Relaxed surfaces of LiGaO2 (I-42d)

Miller indices refer to the conventional cell with roughly a = 4.5 Å, c = 8.4 Å. A slab's termination, or an adsorbate's site, needn't be the most stable one. Unless it was free, the lattice is the bulk crystal's, which may come from another functional.

A (101) slab (6 Ga, 6 Li and 12 O atoms), relaxed in r2SCAN+rVV10 with the first 8 atoms held:
24
Lattice="4.4287 0 0 -2.2143 4.8567 0 0 0 25.3087" pbc="T T F"
Li 2.214 2.838 10.972
O 1.014 1.371 11.464
Li 0 4.761 11.957
O -1.107 3.252 12.533
Ga 0 1.828 12.942
O 3.415 0.361 13.435
Ga 2.214 3.752 13.928
O 1.107 2.328 14.337
Li -2.091 4.616 7.195
O 1.051 3.449 7.499
Li 2.034 2.031 8.176
O 1.124 0.418 8.602
Ga 0.053 3.825 8.945
O -1.003 2.366 9.458
Ga -0.013 0.894 10.001
O 1.096 4.338 10.413
Li 2.214 0.794 14.871
O -1.211 4.221 15.407
Li -0.035 2.765 15.905
O 3.351 1.207 16.479
Ga 2.214 4.6 16.944
O 1.211 3.144 17.332
Ga 2.009 1.59 17.629
O 1.079 0.268 18.306

A (112) slab (10 Ga, 10 Li and 20 O atoms), relaxed in r2SCAN+rVV10 with the first 16 atoms held:
40
Lattice="5.3377 0 0 0 6.2631 0 0 0 26.7398" pbc="T T F"
O 1.659 3.065 12.102
O 4.327 4.764 12.102
O 1.581 0.066 12.209
O 4.25 1.5 12.209
Ga 5.164 0 12.79
Ga 2.495 1.566 12.79
Li 5.164 3.132 12.79
Li 2.495 4.697 12.79
O 2.49 1.632 14.638
O 5.159 6.197 14.638
O 5.081 3.198 14.745
O 2.413 4.631 14.745
Li 3.327 0 15.326
Li 0.658 1.566 15.326
Ga 3.327 3.132 15.326
Ga 0.658 4.697 15.326
O 5.29 0.029 7.123
O 2.684 1.482 7.23
O 2.687 4.677 7.178
Li 0.952 4.737 7.554
Ga 3.544 6.138 7.653
Li 3.29 3.127 7.759
Ga 1.07 1.157 7.856
O 0.809 1.643 9.576
O 0.73 4.607 9.613
O 3.519 6.214 9.574
O 3.432 3.176 9.715
Li 4.312 1.553 10.249
Ga 4.322 4.709 10.245
Ga 1.673 3.152 10.251
Li 1.711 6.213 10.298
O 0.561 1.717 17.07
O 0.611 4.8 17.157
O 3.36 3.036 17.264
O 2.998 0.107 17.426
Li 1.501 3.207 17.616
Ga 1.21 0.161 17.877
Ga 4.222 1.462 17.872
Li 4.172 4.889 17.973
O 5.156 0.373 19.104

A (111) slab (14 Ga, 14 Li and 28 O atoms), relaxed in r2SCAN+rVV10 with the first 22 atoms held:
56
Lattice="6.2631 0 0 -3.1315 9.1948 0 0 0 24.2406" pbc="T T F"
Li 0 8.128 10.28
Ga 3.132 8.128 10.28
O 0.066 4.569 10.586
O 3.065 4.524 10.71
Li -1.566 5.563 11.016
Ga 1.566 5.563 11.016
O 4.631 2.004 11.322
O 1.632 1.959 11.446
Li 0 2.998 11.752
Ga 3.132 2.998 11.752
O 3.198 8.634 12.058
O -0.066 8.588 12.183
Ga 1.566 0.432 12.488
Li 4.697 0.432 12.488
O 1.5 6.068 12.794
O -1.5 6.023 12.919
Ga 0 7.062 13.224
Li 3.132 7.062 13.224
O 3.198 3.503 13.53
O -0.066 3.458 13.655
Li 1.566 4.496 13.961
Ga 4.697 4.496 13.961
Li 3.233 7.437 6.265
O -1.735 8.449 7.119
O 3.168 6.002 7.429
O -0.065 5.662 7.833
Ga 1.53 0.789 8.104
Ga -1.554 6.734 8.069
O 1.331 2.74 8.228
Li 3.07 4.061 8.153
Li 1.564 6.463 8.209
O 4.664 3.065 8.491
Ga -0.069 4.038 8.678
O 3.06 0.527 9.108
O -0.074 0.556 9.292
Ga 4.515 1.548 9.48
Li 0.963 2.076 9.899
O -1.618 7.189 9.866
O 1.627 7.12 9.991
O 1.542 1.003 14.249
O 4.82 0.784 14.559
Ga -0.006 1.91 14.71
Li 3.244 1.827 14.765
O 3.312 7.591 14.901
O 0.125 7.603 14.981
Li -1.438 8.592 15.244
Ga 1.733 8.388 15.534
O 1.666 4.93 15.833
O -1.658 5.117 15.803
Ga 3.068 6.165 16.088
Li 0.183 6.114 16.206
O 0.14 2.517 16.448
Ga 1.776 3.251 16.507
O 3.268 2.396 16.591
Li 4.771 3.389 16.787
O 1.972 7.344 17.066
